Relaxed structures: amorphous SiO2/HfO2 with an oxide layer of 75% Mg and 25% Po

Each slab has the added oxide between SiO2 below and HfO2 above. Learned potentials melted, quenched and relaxed it. DFT then relaxed only its middle, for up to 12 steps.

A slab (Hf24Mg6O106Po2Si24), relaxed in r2SCAN:
162
Lattice="10.5 0 0 0 10.5 0 0 0 29" pbc="T T F"
O 6.974 1.133 5.449
O 4.211 0.313 5.63
O 9.504 0.503 5.639
O 8.792 3.213 5.639
O 1.548 0.157 5.673
Si 8.408 1.641 6.038
O 10.424 8.464 6.167
Si 5.689 0.572 6.3
Si 2.854 0.858 6.345
O 9.564 5.928 6.287
Si 0.152 10.073 6.333
O 3.076 2.492 6.42
Si 8.686 4.574 6.584
O 7.142 5.053 6.566
O 6.045 9.573 6.794
Si 9.586 7.378 7.064
O 4.683 4.481 7.183
O 8.088 7.968 7.163
O 5.433 1.809 7.336
Si 4.251 2.934 7.482
Si 5.97 5.375 7.629
O 8.391 1.663 7.673
O 5.741 6.997 7.709
Si 6.633 8.383 7.707
O 2.651 0.529 7.956
O 0.504 2.255 8.011
O 0.215 10.229 7.968
O 9.149 4.119 8.078
Si 9.465 2.589 8.474
Si 1.196 0.878 8.589
O 10.138 7.206 8.598
O 3.826 2.789 9.022
O 6.43 4.784 9.065
O 6.766 9.087 9.149
O 8.648 2.916 9.972
O 0.922 1.078 10.129
Si 7.701 4.392 10.057
O 8.482 5.789 10.083
Si 9.71 6.827 10.123
Si 7.73 9.189 10.534
Si 3.773 3.11 10.565
O 9.131 8.299 10.592
O 3.653 4.707 10.771
O 8.013 0.164 11.093
O 5.172 2.517 11.136
O 0.3 6.077 11.063
O 2.667 2.307 11.414
Si 1.087 1.985 11.497
O 0.355 3.462 11.63
O 7.111 4.201 11.557
O 6.801 8.455 11.69
O 3.906 9.3 11.998
Mg 8.527 1.844 12.116
Si 5.954 3.349 12.329
Si 0.546 5.008 12.328
Si 3.609 5.239 12.328
Po 5.364 0.107 12.452
O 0.421 0.915 12.482
O 3.893 6.792 12.49
O 1.535 8.171 12.486
O 2.102 4.951 12.836
Mg 0.069 9.357 12.778
Si 3.068 8.169 12.873
O 4.814 4.316 13.002
O 6.713 2.154 13.085
Si 7.254 8.225 13.253
O 4.003 1.04 13.529
O 8.835 8.373 13.499
O 10.132 5.391 13.598
O 6.652 6.801 13.735
O 9.437 2.478 13.798
O 6.285 9.408 14.011
Mg 0.436 1.215 14.466
O 3.321 8.434 14.479
O 0.561 9.803 14.627
Mg 9.774 7.04 14.745
Si 3.619 1.362 15.1
O 2.117 1.88 15.177
O 6.501 4.61 15.226
Si 6.553 6.251 15.27
O 4.784 2.45 15.518
Po 9.254 3.48 15.499
Mg 5.026 8.91 15.654
Hf 1.896 9.152 15.833
O 8.002 6.728 15.893
O 3.837 10.489 15.944
O 5.255 6.868 16.003
O 7.468 2.459 16.113
Si 6.029 3.288 16.061
O 9.908 1.624 16.176
O 0.676 7.483 16.156
Hf 8.114 0.824 17.449
O 10.454 3.745 17.42
O 1.554 10.435 17.38
O 8.906 9.425 17.505
O 5.629 3.622 17.567
O 6.151 0.797 17.696
O 2.838 5.734 17.727
O 2.875 8.25 17.651
O 6.065 8.606 17.652
Hf 0.952 1.841 17.908
O 2.754 2.749 17.928
Hf 7.998 7.507 17.929
Mg 4.527 1.906 18.149
Hf 1.159 6.875 18.059
Hf 4.567 6.946 18.136
O 9.578 6.255 18.247
O 6.578 6.123 18.379
O 9.581 1.394 18.646
Hf 2.56 9.685 19.224
O 4.168 0.332 19.268
Hf 2.781 4.29 19.265
Hf 9.905 4.425 19.265
Hf 5.945 9.861 19.266
Hf 6.126 4.403 19.376
O 7.766 0.237 19.492
O 0.858 8.326 19.528
Hf 9.725 9.978 19.464
O 8.008 3.66 19.59
O 1.119 5.541 19.586
O 4.433 5.577 19.607
O 1.064 0.436 19.7
O 0.935 3.065 19.736
O 4.458 8.285 19.734
O 4.559 3.06 19.82
O 8.091 8.217 19.777
O 2.711 4.202 21.421
O 6.223 4.2 21.424
O 9.719 4.202 21.424
O 2.715 9.449 21.416
O 6.223 9.45 21.418
O 9.718 9.45 21.417
O 2.713 1.673 21.616
O 6.219 1.672 21.613
O 9.716 1.673 21.618
O 2.717 6.922 21.616
O 6.215 6.92 21.612
O 9.715 6.921 21.616
Hf 0.965 2.789 21.907
Hf 4.466 2.786 21.9
Hf 7.968 2.79 21.905
Hf 0.965 8.036 21.898
Hf 4.467 8.037 21.901
Hf 7.966 8.038 21.899
Hf 2.715 0.197 23.003
Hf 6.218 0.201 23.003
Hf 9.716 0.198 23.004
Hf 2.715 5.45 23.008
Hf 6.216 5.452 23.007
Hf 9.715 5.451 23.01
O 0.965 1.344 23.433
O 4.467 1.345 23.425
O 7.965 1.347 23.432
O 0.968 4.154 23.384
O 4.463 4.155 23.372
O 7.971 4.156 23.382
O 0.964 6.598 23.431
O 4.467 6.598 23.433
O 7.962 6.599 23.43
O 0.968 9.401 23.373
O 4.467 9.405 23.371
O 7.969 9.404 23.374

A slab (Hf24Mg6O106Po2Si24), relaxed in r2SCAN:
162
Lattice="10.5 0 0 0 10.5 0 0 0 28" pbc="T T F"
O 3.003 5.303 5.046
O 2.218 7.992 5.079
O 0.328 6.162 5.279
O 0.389 10.054 5.316
O 3.007 0.001 5.608
O 3.948 2.685 5.599
Si 1.937 6.441 5.584
O 8.006 0.011 5.737
O 5.602 4.932 5.826
O 9.13 8.247 5.805
Si 1.809 9.397 5.841
Si 4.059 4.326 5.892
O 8.254 5.712 6.043
Si 9.46 9.825 6.1
Si 9.542 6.713 6.157
Si 3.913 1.186 6.318
O 5.473 0.71 6.474
Si 6.841 5.403 6.823
Si 6.946 0.243 6.98
O 2.064 6.485 7.209
O 3.537 4.511 7.372
O 1.465 8.93 7.404
O 6.519 6.773 7.646
O 9.767 10.467 7.59
O 10.076 6.903 7.683
O 3.166 1.264 7.764
O 7.665 1.368 7.931
O 7.048 4.171 7.878
O 6.835 9.361 7.85
Si 1.074 7.456 8.044
Si 9.141 1.09 8.606
Si 6.793 7.977 8.705
O 10.055 2.446 8.842
Si 3.371 4.45 8.96
O 2.084 3.448 9.2
Si 3.117 0.836 9.332
O 4.83 3.8 9.407
Si 6.407 4.143 9.371
O 8.271 7.875 9.412
O 3.829 9.895 9.397
O 0.712 7.705 9.603
O 1.531 0.95 9.713
Si 0.932 2.479 9.71
O 3.082 5.795 9.698
O 5.551 7.989 9.744
O 8.933 0.383 10.095
O 7.239 3.049 10.233
O 6.61 5.559 10.178
Si 9.674 7.469 10.183
Si 4.5 8.946 10.516
O 3.825 1.664 10.55
O 9.584 6.147 11.046
O 0.536 2.893 11.24
O 3.344 8.295 11.405
O 9.706 8.653 11.424
Mg 3.193 6.348 11.463
Si 9.168 10.183 11.538
O 5.488 9.756 11.576
Si 7.162 2.92 11.838
Si 6.383 5.852 11.759
Si 4.231 1.855 12.107
O 5.876 1.98 12.16
O 10.337 0.554 12.316
O 4.897 5.888 12.316
Si 10.19 2.185 12.42
O 8.59 2.424 12.388
O 7.187 7.148 12.357
O 6.93 4.429 12.485
O 7.919 10.116 12.587
Mg 9.124 7.022 12.673
O 3.696 3.18 12.869
O 3.624 0.588 12.963
O 2.315 5.838 13.105
Po 6.296 9.083 13.27
Po 2.417 9.522 13.371
Mg 1.978 3.943 13.502
O 0.343 2.783 13.767
Mg 5.297 4.151 13.764
O 3.947 8.401 14.12
O 9.364 7.541 14.47
O 6.489 2.832 14.593
Hf 3.245 6.456 14.717
O 5.949 0.154 14.859
O 1.772 10.496 15.047
O 4.865 5.439 15.145
O 1.491 7.692 15.124
Si 6.871 1.474 15.238
O 8.475 1.075 15.374
Mg 10.045 2.314 15.434
O 2.103 4.66 15.38
Si 10.458 7.756 15.561
O 10.215 9.058 16.583
O 10.172 3.885 16.805
O 10.334 6.566 16.811
O 6.602 1.433 16.921
O 3.537 9.174 16.906
O 0.045 1.179 16.997
O 3.469 1.235 16.993
O 7.037 4.045 17.016
O 3.21 6.391 16.975
O 7.135 6.589 17.014
O 6.971 9.376 17.027
Hf 1.862 10.44 17.027
Hf 1.504 5.201 17.114
Mg 5.406 5.328 17.053
Hf 8.692 10.433 17.22
Hf 5.152 10.366 17.275
Hf 8.576 5.154 17.425
O 1.771 3.645 18.335
O 4.938 3.704 18.349
Hf 10.415 2.54 18.522
Hf 6.784 2.734 18.499
Hf 3.464 7.749 18.456
Hf 6.923 7.856 18.495
O 1.609 8.948 18.485
Hf 3.434 2.45 18.58
Hf 10.435 7.852 18.58
O 5.169 8.982 18.749
O 8.776 8.996 18.735
O 8.637 1.2 18.82
O 8.682 3.72 18.893
O 5.171 6.491 18.905
O 1.649 1.175 18.979
O 5.172 1.164 18.986
O 1.537 6.407 18.953
O 8.758 6.436 19.005
O 3.407 2.327 20.634
O 6.904 2.328 20.631
O 10.405 2.329 20.631
O 3.407 7.575 20.618
O 6.911 7.578 20.617
O 10.414 7.575 20.615
O 3.41 5.046 20.817
O 6.909 5.049 20.81
O 10.409 5.048 20.815
O 3.408 10.3 20.822
O 6.907 10.302 20.826
O 10.41 10.302 20.819
Hf 1.659 0.916 21.113
Hf 5.158 0.917 21.118
Hf 8.659 0.917 21.115
Hf 1.66 6.163 21.098
Hf 5.159 6.165 21.096
Hf 8.659 6.166 21.096
Hf 3.409 3.581 22.216
Hf 6.908 3.584 22.211
Hf 10.407 3.582 22.213
Hf 3.408 8.824 22.206
Hf 6.909 8.826 22.207
Hf 10.411 8.825 22.203
O 1.654 2.282 22.588
O 5.16 2.285 22.591
O 8.656 2.288 22.587
O 1.659 4.725 22.631
O 5.16 4.73 22.632
O 8.656 4.731 22.63
O 1.659 7.527 22.574
O 5.162 7.532 22.569
O 8.661 7.533 22.569
O 1.659 9.969 22.635
O 5.155 9.973 22.641
O 8.662 9.973 22.636

A slab (Hf24Mg6O106Po2Si24), relaxed in r2SCAN:
162
Lattice="10.5 0 0 0 10.5 0 0 0 28" pbc="T T F"
O 5.545 3.432 5.149
O 0.218 3.483 5.145
O 7.656 1.917 5.218
O 2.867 2.865 5.183
O 0.972 0.906 5.281
O 0.403 8.743 5.338
O 8.999 10.304 5.338
O 10.279 6.094 5.455
O 8.203 4.44 5.554
Si 1.363 2.436 5.672
Si 7.058 3.302 5.766
Si 9.795 4.607 5.905
O 2.228 7.192 5.868
Si 0.024 10.211 5.859
Si 4.264 2.882 6.029
Si 7.805 0.562 6.083
Si 0.621 7.326 6.078
O 6.435 10.212 6.079
O 4.045 9.175 6.328
O 4.459 1.349 6.558
Si 3.308 7.849 6.877
Si 5.028 10.358 6.861
O 4.31 6.599 7.167
O 1.403 2.57 7.293
O 6.815 3.069 7.337
O 4.238 3.925 7.286
O 10.083 4.404 7.517
O 0.079 10.281 7.497
O 8.265 0.832 7.628
O 2.075 5.135 7.698
O 0.199 7.421 7.663
Si 3.682 5.298 7.92
Si 1.043 3.939 8.093
O 2.537 8.238 8.265
O 5.268 10.115 8.44
Si 9.358 0.05 8.549
Si 6.97 3.32 8.893
Si 1.089 7.902 8.972
O 7.095 4.913 9.173
O 6.469 7.63 9.313
O 8.569 9.329 9.277
O 5.616 2.744 9.544
O 4.054 5.273 9.48
O 8.186 2.537 9.598
O 10.218 0.803 9.681
O 0.905 3.736 9.685
O 0.673 9.105 9.946
Po 3.731 10.227 9.915
Si 6.929 6.231 10.043
O 1.455 6.704 9.984
Si 7.63 8.428 10.228
O 8.283 6.925 10.649
Si 4.393 5.183 11.047
O 4.01 8.719 11.033
Si 10.477 10.307 11.026
Si 5.434 2.415 11.121
O 4.707 0.98 11.197
Si 8.431 2.232 11.187
Si 0.463 3.829 11.26
O 5.806 6.015 11.252
O 7.025 9.121 11.54
O 9.029 0.79 11.645
O 9.445 3.415 11.606
O 4.559 3.689 11.641
Si 1.73 6.454 11.552
O 1.361 0.34 11.765
O 6.913 2.345 11.82
O 0.704 5.281 11.894
O 3.266 5.999 11.854
O 1.499 2.907 12.054
O 9.858 9.129 12.114
Mg 5.504 8.016 12.355
O 1.485 7.697 12.566
Si 1.655 1.543 12.88
Mg 8.099 10.09 12.961
Si 0.058 8.186 13.27
O 3.172 1.456 13.432
O 9.868 6.883 13.886
O 5.066 9.337 13.909
O 0.696 1.298 14.142
O 5.925 6.825 14.077
O 8.405 1.044 14.248
Po 3.076 9.683 14.288
O 8.168 8.876 14.531
O 0.391 9.081 14.597
O 5.699 3.192 14.676
Mg 3.85 2.726 14.855
O 7.983 4.191 15.176
Hf 6.302 5.089 15.209
Hf 6.385 8.486 15.268
O 3.195 4.659 15.365
Hf 10.025 0.419 15.517
Hf 7.396 2.185 15.503
O 2.867 7.981 15.454
Mg 1.889 6.158 15.594
O 3.443 0.33 15.822
Hf 9.336 7.448 15.806
O 7.45 6.893 16.264
O 6.979 0.049 16.399
O 9.179 1.947 16.547
O 0.104 6.217 16.669
O 0.847 0.718 16.95
O 4.191 2.487 16.86
O 5.441 5.409 16.99
O 5.367 8.296 17.001
O 9.504 9.22 16.984
O 6.998 3.005 17.421
Hf 3.46 4.442 17.372
Hf 2.646 1.248 17.548
Hf 3.354 8.102 17.5
O 2.479 6.241 17.617
O 1.885 3.337 17.842
O 2.315 9.575 18.145
Mg 0.548 5.233 18.199
Hf 7.776 9.902 18.164
Hf 8.69 2.426 18.436
Hf 6.154 6.763 18.385
Mg 0.432 9.846 18.476
Hf 5.476 2.297 18.563
O 7.631 7.968 18.755
O 9.457 0.552 18.941
O 4.091 0.87 18.922
O 9.491 4.16 18.924
O 7.063 1.073 18.994
O 4.598 4.073 19.003
O 4.442 7.458 19.043
O 0.452 2.453 20.602
O 5.701 2.453 20.6
O 0.454 5.954 20.603
O 5.704 5.955 20.602
O 0.453 9.453 20.602
O 5.703 9.453 20.603
O 3.174 2.451 20.796
O 8.425 2.451 20.796
O 3.174 5.949 20.797
O 8.425 5.95 20.797
O 3.175 9.449 20.797
O 8.424 9.45 20.797
Hf 4.288 0.7 21.085
Hf 9.538 0.7 21.084
Hf 4.288 4.2 21.085
Hf 9.54 4.2 21.085
Hf 4.289 7.7 21.087
Hf 9.539 7.701 21.086
Hf 1.702 2.449 22.185
Hf 6.952 2.449 22.186
Hf 1.703 5.949 22.188
Hf 6.953 5.949 22.187
Hf 1.703 9.447 22.187
Hf 6.953 9.448 22.186
O 0.407 0.702 22.559
O 2.848 0.698 22.608
O 5.656 0.704 22.558
O 8.098 0.698 22.608
O 0.406 4.202 22.56
O 2.849 4.199 22.611
O 5.657 4.203 22.557
O 8.099 4.199 22.61
O 0.406 7.704 22.562
O 2.847 7.696 22.61
O 5.656 7.703 22.561
O 8.097 7.698 22.609

A slab (Hf24Mg6O106Po2Si24), relaxed in r2SCAN:
162
Lattice="10.5 0 0 0 10.5 0 0 0 28" pbc="T T F"
O 1.528 5.65 5.083
O 10.086 7.745 5.182
O 4.692 8.739 5.223
O 2.846 0.21 5.331
O 2.357 2.89 5.284
O 7.409 8.107 5.27
O 0.362 1.265 5.358
O 3.949 4.829 5.707
O 2.122 8.178 5.702
Si 1.901 1.433 5.846
Si 2.369 4.428 5.837
Si 0.961 7.053 5.764
O 8.904 10.155 5.752
Si 8.849 8.543 5.903
Si 3.306 9.261 5.93
O 8.444 2.309 5.983
O 6.804 4.389 5.996
Si 5.981 8.136 6.034
Si 9.491 1.085 6.203
Si 5.364 5.053 6.477
O 5.612 6.641 6.517
Si 8.04 3.655 6.807
O 9.398 4.539 7.059
O 1.598 4.3 7.293
O 0.579 6.617 7.281
O 6.166 9.104 7.341
O 1.927 1.31 7.479
O 8.875 8.168 7.477
O 3.611 9.394 7.529
O 9.86 1.13 7.79
Si 0.256 5.11 7.796
O 5.057 4.369 7.908
O 7.438 3.297 8.284
Si 4.966 9.235 8.42
Si 0.757 1.27 8.595
Si 8.791 7.917 9.023
Si 6.095 3.87 9.051
O 5.03 7.836 9.236
O 5.103 0.067 9.292
O 0.145 5.089 9.396
O 8.443 6.411 9.432
O 1.051 10.417 9.493
O 10.254 8.216 9.602
O 7.756 8.942 9.729
O 0.815 2.396 9.809
O 6.101 5.244 9.899
O 5.505 2.659 9.952
Si 5.268 6.592 10.249
Si 9.351 5.392 10.341
Si 5.568 1.112 10.431
Si 0.301 9.43 10.485
O 3.757 6.201 10.645
O 7.178 0.81 10.654
O 8.515 4.144 10.777
Si 7.919 9.925 10.987
O 2.469 4.024 11.241
Si 1.392 2.801 11.347
O 9.528 10.171 11.263
O 6.217 7.139 11.43
O 4.702 0.828 11.727
O 9.947 6.265 11.662
O 1.088 8.615 11.655
O 2.223 1.527 11.898
Si 3.193 5.315 11.88
Si 0.685 7.167 12.296
Po 8.546 2.579 12.408
O 7.336 9.294 12.351
O 0.268 3.216 12.457
O 1.988 6.265 12.554
Si 3.546 1.22 12.83
Si 6.577 7.885 12.769
O 4.369 5.17 12.964
O 6.774 1.947 13.278
O 7.986 4.189 13.445
Mg 5.785 3.652 13.568
O 4.093 2.477 13.703
Mg 8.966 5.813 13.673
O 3.162 10.394 13.673
O 7.635 7.218 13.821
O 0.026 7.5 13.764
O 5.334 8.071 13.754
O 9.359 1.487 14.193
Mg 9.842 9.463 14.181
Mg 4.126 6.605 14.491
Mg 7.259 0.831 14.795
O 1.852 2.374 14.994
O 10.138 5.061 15.107
O 2.651 5.268 15.136
O 2.594 7.996 15.078
Hf 0.062 2.891 15.155
O 8.293 9.562 15.318
O 5.399 4.157 15.432
Hf 1.198 6.524 15.354
O 5.761 10.098 15.351
Hf 6.601 8.198 15.516
Hf 3.515 3.432 15.567
Po 2.485 9.98 15.613
O 0.356 9.494 15.863
O 5.301 6.783 16.076
O 10.406 1.48 16.7
O 4.249 1.737 16.718
O 7.832 6.593 16.765
O 7.498 1.158 16.877
O 7.845 4.008 16.898
Hf 9.191 10.382 16.999
O 0.574 3.818 17.061
Hf 6.102 5.173 17.073
Hf 5.355 0.034 17.239
O 0.61 6.635 17.19
O 3.672 9.521 17.268
Hf 9.505 5.123 17.368
O 3.502 4.135 17.507
O 6.626 8.96 17.526
O 9.265 8.926 18.315
Hf 7.602 2.54 18.433
Hf 0.405 2.372 18.48
Hf 4.107 2.618 18.549
O 5.914 3.647 18.52
Hf 7.61 7.597 18.571
Mg 0.214 7.764 18.691
O 9.298 1.084 18.937
O 2.274 1.622 18.915
O 9.329 3.674 18.86
O 6.097 6.303 18.881
O 5.771 1.125 18.967
O 9.279 6.358 19.015
O 0.574 2.34 20.632
O 4.074 2.338 20.634
O 7.577 2.341 20.633
O 0.577 7.588 20.631
O 4.075 7.588 20.629
O 7.575 7.59 20.631
O 0.579 5.062 20.828
O 4.077 5.061 20.829
O 7.577 5.063 20.827
O 0.581 10.313 20.829
O 4.078 10.312 20.829
O 7.577 10.314 20.828
Hf 2.33 0.927 21.119
Hf 5.828 0.927 21.118
Hf 9.329 0.927 21.116
Hf 2.328 6.176 21.116
Hf 5.827 6.177 21.115
Hf 9.328 6.177 21.114
Hf 0.578 3.59 22.217
Hf 4.078 3.591 22.218
Hf 7.578 3.591 22.217
Hf 0.579 8.84 22.216
Hf 4.077 8.839 22.216
Hf 7.576 8.841 22.216
O 2.325 2.299 22.588
O 5.827 2.298 22.588
O 9.328 2.295 22.589
O 2.328 4.74 22.646
O 5.828 4.739 22.643
O 9.328 4.736 22.639
O 2.33 7.548 22.585
O 5.826 7.547 22.586
O 9.326 7.545 22.586
O 2.328 9.989 22.648
O 5.827 9.988 22.644
O 9.328 9.985 22.639

A slab (Hf24Mg6O106Po2Si24), relaxed in r2SCAN:
162
Lattice="10.5 0 0 0 10.5 0 0 0 29" pbc="T T F"
O 2.196 9.582 5.465
O 3.457 1.497 5.604
O 4.907 9.695 5.624
O 3.56 4.339 5.847
O 2.229 6.995 5.75
O 10.252 8.343 5.981
Si 3.481 10.419 6.035
Si 1.383 8.343 6.184
O 7.583 8.795 6.235
Si 3.714 2.834 6.534
Si 2.72 5.62 6.514
O 10.402 2.577 6.745
Si 6.082 9.27 6.7
O 9.355 0.16 6.82
O 1.267 4.969 6.835
Si 9.071 9.065 6.891
O 5.261 2.635 7.054
O 6.335 0.138 7.515
Si 0.986 3.529 7.509
Si 9.438 1.567 7.601
O 2.467 2.821 7.631
O 5.471 8.047 7.564
O 3.37 10.364 7.676
O 7.912 2.169 7.754
O 3.667 6.087 7.76
O 1.453 8.596 7.79
Si 6.341 1.71 7.871
O 9.073 8.654 8.48
Si 4.519 7.212 8.573
Si 2.511 9.425 8.694
O 0.241 3.894 8.882
O 10.253 1.353 8.995
O 9.43 6.233 9.221
O 3.45 8.221 9.284
O 5.761 1.682 9.365
O 5.416 6.45 9.671
Si 9.107 7.729 9.77
O 1.828 10.332 9.792
Si 9.967 4.832 9.948
Si 0.709 0.988 10.236
O 7.58 7.872 10.287
O 8.702 3.979 10.516
Si 5.386 2.18 10.842
O 1.273 2.327 10.752
Si 6.406 6.96 10.843
O 6.136 3.619 10.931
O 10.111 8.14 10.967
O 3.916 2.337 11.319
O 0.269 5.223 11.342
O 10.39 0.196 11.417
Si 7.487 4.141 11.558
O 7.178 5.773 11.729
O 6.133 1.115 11.855
O 5.548 7.68 11.98
Mg 3.691 8.552 11.981
Si 0.277 9.226 12.001
Mg 2.343 2.879 12.108
O 1.813 8.956 12.307
Si 0.556 4.79 12.887
O 2.256 4.943 12.928
O 7.746 3.484 13.022
O 0.488 3.222 13.211
O 4.533 9.884 13.203
Si 5.634 0.602 13.294
Mg 6.308 6.559 13.441
O 9.918 9.22 13.449
O 4.968 5.067 13.547
O 3.49 7.221 13.556
Si 3.48 5.631 13.77
Mg 9.29 2.568 13.858
O 4.707 1.87 14.039
O 10.139 5.59 13.989
O 6.863 0.289 14.25
Mg 6.343 3.957 14.443
O 7.475 5.67 14.707
Po 3.688 8.807 15.098
Si 8.997 5.385 15.201
O 2.837 0.266 15.34
O 9.56 1.237 15.317
Po 10.456 9.883 15.27
Si 3.937 1.443 15.416
O 3.155 5.342 15.351
O 9.028 3.757 15.602
O 2.959 2.707 15.898
Mg 7 10.17 16.047
O 5.563 8.551 16.122
O 8.833 9.098 16.065
O 5.279 3.851 16.286
Si 3.687 4.15 16.258
O 2.154 7.995 16.282
O 5.146 1.069 16.434
O 9.342 6.371 16.45
Hf 9.252 2.341 17.186
O 7.507 1.223 17.36
O 0.517 1.117 17.56
O 3.076 4.366 17.732
Hf 5.883 2.408 17.832
Hf 8.869 7.786 17.789
O 0.208 3.688 17.955
O 7.567 3.653 17.981
O 7.314 9.243 17.979
O 3.758 9.449 18.025
Hf 5.542 8.194 18.14
O 0.24 8.749 18.083
Hf 1.916 2.489 18.234
O 6.936 6.717 18.32
Hf 2.208 8.006 18.263
O 3.857 1.993 18.406
O 4.08 6.857 18.542
O 9.252 6.326 19.197
O 9.181 1.218 19.297
O 1.744 6.317 19.29
Hf 7.455 5.057 19.381
Hf 0.261 10.393 19.399
Hf 7.536 0.096 19.468
Hf 3.881 0.26 19.537
O 5.84 1.229 19.529
Hf 0.187 5.001 19.501
Hf 3.59 5.193 19.495
O 1.932 1.13 19.705
O 5.479 4.287 19.691
O 5.512 9.192 19.946
O 2.021 3.827 19.96
O 2.056 9.167 19.96
O 9.03 9.188 19.962
O 9.034 3.949 20.086
O 0.283 5.107 21.61
O 3.782 5.106 21.611
O 7.285 5.108 21.61
O 0.283 10.355 21.592
O 3.78 10.354 21.591
O 7.282 10.355 21.593
O 0.285 2.584 21.8
O 3.787 2.582 21.8
O 7.286 2.584 21.802
O 0.283 7.829 21.793
O 3.784 7.83 21.794
O 7.284 7.829 21.793
Hf 2.036 3.698 22.096
Hf 5.535 3.698 22.097
Hf 9.035 3.7 22.096
Hf 2.034 8.947 22.076
Hf 5.535 8.946 22.076
Hf 9.035 8.945 22.076
Hf 0.285 1.109 23.179
Hf 3.785 1.108 23.179
Hf 7.286 1.109 23.18
Hf 0.284 6.365 23.189
Hf 3.784 6.366 23.19
Hf 7.284 6.366 23.19
O 2.035 10.321 23.544
O 5.533 10.32 23.543
O 9.037 10.319 23.544
O 2.036 2.259 23.616
O 5.537 2.258 23.618
O 9.035 2.258 23.618
O 2.032 5.074 23.565
O 5.534 5.074 23.564
O 9.033 5.074 23.565
O 2.033 7.515 23.609
O 5.534 7.516 23.611
O 9.034 7.515 23.611

A slab (Hf24Mg6O106Po2Si24), relaxed in r2SCAN:
162
Lattice="10.5 0 0 0 10.5 0 0 0 28" pbc="T T F"
O 2.8 1.732 5.11
O 3.78 4.45 5.203
O 2.109 9.531 5.343
O 5.702 6.305 5.458
O 2.849 6.98 5.535
Si 3.501 2.99 5.893
Si 4.111 5.93 5.854
O 8.087 7.658 5.929
Si 2.239 0.499 6.041
O 0.204 7.961 6.241
Si 1.842 8.138 6.184
O 8.111 5.045 6.331
Si 7.133 6.383 6.331
O 4.866 2.257 6.383
O 9.102 10.183 6.446
O 0.777 1.049 6.468
Si 9.228 8.556 6.698
O 8.94 2.442 6.756
Si 9.775 1.052 7.055
O 2.535 3.349 7.157
O 3.264 0.193 7.322
Si 8.142 3.76 7.356
O 4.159 5.885 7.478
O 6.579 3.515 7.634
O 2.259 8.384 7.753
Si 5.511 2.351 7.857
O 6.653 6.576 7.873
O 4.837 8.443 7.887
Si 3.508 9.333 8.216
Si 5.133 6.892 8.321
O 8.918 8.432 8.289
O 6.283 1.079 8.503
O 9.939 0.973 8.675
Si 2.794 3.078 8.726
O 4.367 2.756 8.926
O 8.663 4.085 8.867
O 1.993 1.749 9.141
O 2.517 4.421 9.556
Si 0.51 1.564 9.739
O 4.671 6.471 9.822
Si 8.571 8.719 9.83
O 3.346 9.703 9.772
Si 6.862 0.912 10.04
O 7.88 10.167 10.009
O 0.2 3.041 10.235
O 7.546 2.341 10.425
Si 8.116 3.851 10.375
Po 2.59 6.182 10.503
O 7.629 7.6 10.514
O 10.047 8.666 10.492
O 7.069 5.069 10.764
O 0.532 0.602 11.005
O 5.75 0.592 11.158
Si 3.258 9.63 11.415
O 9.076 4.161 11.624
Mg 5.27 4.769 11.574
O 1.061 5.14 11.648
Si 0.247 9.619 11.573
Si 0.142 3.786 11.684
Si 7.476 6.488 11.694
O 1.755 9.061 11.805
O 4.252 8.515 11.917
O 3.38 0.65 12.131
O 5.072 2.946 12.112
O 3.587 5.604 12.105
Si 4.916 1.383 12.339
O 6.118 6.449 12.542
O 8.791 6.629 12.626
O 9.771 9.793 12.819
O 0.44 2.849 12.926
Mg 1.958 5.163 13.496
Mg 1.666 1.537 13.604
Hf 4.447 7.264 13.578
O 5.339 1.006 13.872
O 2.487 7.008 13.932
O 2.913 3.501 14.039
Si 9.497 6.468 14.127
O 0.102 5.293 14.222
O 10.336 7.899 14.445
Si 9.966 9.559 14.44
O 8.156 2.929 14.496
O 1.02 10.289 14.61
O 4.072 8.955 14.653
Po 6.284 3.085 14.896
Mg 10.012 3.469 14.893
O 4.916 6.138 15.149
O 8.33 6.134 15.166
O 8.756 10.043 15.276
Hf 2.078 8.347 15.385
O 1.137 2.418 15.517
Si 2.673 3.034 15.541
Hf 4.768 0.066 15.757
O 3.396 1.614 15.883
O 6.268 1.623 16.29
O 3.101 4.143 16.666
O 6.377 4.26 16.748
O 0.541 9.052 16.694
O 9.689 4.053 16.825
O 2.526 7.013 16.771
O 6.176 9.63 16.752
O 3.013 9.759 16.757
Mg 7.998 0.384 16.927
Hf 1.196 0.598 16.91
Hf 8.234 5.576 17.111
Hf 4.77 5.869 17.11
O 9.853 1.138 17.22
O 6.64 6.774 17.535
O 9.636 6.819 17.653
Mg 0.992 5.988 17.768
O 1.428 2.073 18.264
Hf 9.828 2.874 18.422
O 4.474 7.363 18.396
O 7.955 1.925 18.523
O 4.611 2.078 18.54
Hf 6.339 3.026 18.51
Hf 2.857 8.557 18.508
Hf 6.211 8.596 18.453
Hf 10.13 8.591 18.467
Hf 3.008 3.239 18.586
O 8.181 9.423 18.696
O 1.214 4.5 18.95
O 8.123 4.503 18.91
O 4.663 4.658 18.853
O 1.205 10.026 18.892
O 1.234 7.461 19.005
O 4.621 9.755 19.014
O 2.918 3.42 20.582
O 6.418 3.419 20.584
O 9.918 3.421 20.586
O 2.919 8.669 20.583
O 6.418 8.67 20.584
O 9.917 8.671 20.582
O 2.919 0.696 20.778
O 6.419 0.697 20.78
O 9.918 0.698 20.78
O 2.919 5.947 20.78
O 6.42 5.946 20.78
O 9.92 5.949 20.776
Hf 1.168 4.835 21.068
Hf 4.668 4.835 21.068
Hf 8.169 4.834 21.067
Hf 1.167 10.085 21.065
Hf 4.669 10.084 21.067
Hf 8.167 10.085 21.067
Hf 2.919 2.17 22.166
Hf 6.418 2.172 22.168
Hf 9.919 2.17 22.168
Hf 2.919 7.42 22.167
Hf 6.42 7.419 22.167
Hf 9.919 7.419 22.166
O 1.171 3.465 22.54
O 4.665 3.465 22.541
O 8.165 3.466 22.542
O 1.167 8.715 22.538
O 4.668 8.714 22.54
O 8.167 8.715 22.54
O 1.168 1.024 22.59
O 4.668 1.024 22.592
O 8.169 1.026 22.592
O 1.167 6.274 22.592
O 4.669 6.274 22.592
O 8.171 6.274 22.592
